Relaxed crystal structures

RbHg(CO3)F (P-6), relaxed in r2SCAN:
{"group": "P-6", "cell": {"a": 5.228, "c": 4.733}, "sites": [["Rb", "1a", 0, 0, 0], ["Hg", "1d", "1/3", "2/3", 0.5], ["C", "1f", "2/3", "1/3", 0.5], ["O", "3k", 0.8703, 0.2635, 0.5], ["F", "1c", "1/3", "2/3", 0]]}

KHg(CO3)F (P-6), relaxed in r2SCAN:
{"group": "P-6", "cell": {"a": 5.171, "c": 4.622}, "sites": [["K", "1a", 0, 0, 0], ["Hg", "1d", "1/3", "2/3", 0.5], ["C", "1f", "2/3", "1/3", 0.5], ["O", "3k", 0.8647, 0.252, 0.5], ["F", "1c", "1/3", "2/3", 0]]}

AgHg(CO3)F (P-6), relaxed in r2SCAN:
{"group": "P-6", "cell": {"a": 5.082, "c": 4.397}, "sites": [["Ag", "1a", 0, 0, 0], ["Hg", "1d", "1/3", "2/3", 0.5], ["C", "1f", "2/3", "1/3", 0.5], ["O", "3k", 0.8505, 0.2276, 0.5], ["F", "1c", "1/3", "2/3", 0]]}

CsHg(CO3)F (P-6), relaxed in r2SCAN:
{"group": "P-6", "cell": {"a": 5.325, "c": 4.897}, "sites": [["Cs", "1a", 0, 0, 0], ["Hg", "1d", "1/3", "2/3", 0.5], ["C", "1f", "2/3", "1/3", 0.5], ["O", "3k", 0.4032, 0.1224, 0.5], ["F", "1c", "1/3", "2/3", 0]]}

RbZn(CO3)F (P-6), relaxed in r2SCAN:
{"group": "P-6", "cell": {"a": 5.098, "c": 4.294}, "sites": [["Rb", "1a", 0, 0, 0], ["Zn", "1d", "1/3", "2/3", 0.5], ["C", "1f", "2/3", "1/3", 0.5], ["O", "3k", 0.4098, 0.0867, 0.5], ["F", "1c", "1/3", "2/3", 0]]}

CsZn(CO3)F (P3), relaxed in r2SCAN:
{"group": "P3", "cell": {"a": 4.988, "c": 5.39}, "sites": [["Cs", "1a", 0, 0, 0], ["Zn", "1b", "1/3", "2/3", 0.4552], ["C", "1c", "2/3", "1/3", 0.5272], ["O", "3d", 0.9196, 0.324, 0.5285], ["F", "1b", "1/3", "2/3", 0.0971]]}

RbTlO(CO3) (P-6), relaxed in r2SCAN:
{"group": "P-6", "cell": {"a": 5.445, "c": 4.139}, "sites": [["Rb", "1a", 0, 0, 0], ["Tl", "1d", "1/3", "2/3", 0.5], ["C", "1f", "2/3", "1/3", 0.5], ["O", "3k", 0.8606, 0.2643, 0.5], ["O", "1c", "1/3", "2/3", 0]]}

CsTlO(CO3) (P-6), relaxed in r2SCAN:
{"group": "P-6", "cell": {"a": 5.703, "c": 4.151}, "sites": [["Cs", "1a", 0, 0, 0], ["Tl", "1d", "1/3", "2/3", 0.5], ["C", "1f", "2/3", "1/3", 0.5], ["O", "3k", 0.8743, 0.3011, 0.5], ["O", "1c", "1/3", "2/3", 0]]}

RbTlO(CO3) (Pm), relaxed in r2SCAN:
{"group": "Pm", "cell": {"a": 5.496, "b": 4.114, "c": 5.415, "beta": 119.48}, "sites": [["Rb", "1a", 0, 0, 0], ["Tl", "1b", 0.3356, 0.5, 0.667], ["C", "1b", 0.6652, 0.5, 0.3335], ["O", "1b", 0.8558, 0.5, 0.2629], ["O", "1b", 0.7317, 0.5, 0.5974], ["O", "1b", 0.405, 0.5, 0.1414], ["O", "1a", 0.2814, 0, 0.636]]}

AgHg(CO3)F (P1), relaxed in r2SCAN:
{"group": "P1", "cell": {"a": 5.126, "b": 5.105, "c": 3.976, "alpha": 85.93, "beta": 102.37, "gamma": 115.38}, "sites": [["Ag", "1a", 0, 0, 0.02], ["Hg", "1a", 0.3992, 0.6408, 0.5852], ["C", "1a", 0.6891, 0.298, 0.4698], ["O", "1a", 0.8953, 0.2167, 0.4766], ["O", "1a", 0.7347, 0.5653, 0.3996], ["O", "1a", 0.4388, 0.1231, 0.5365], ["F", "1a", 0.1947, 0.6576, 0.0004]]}
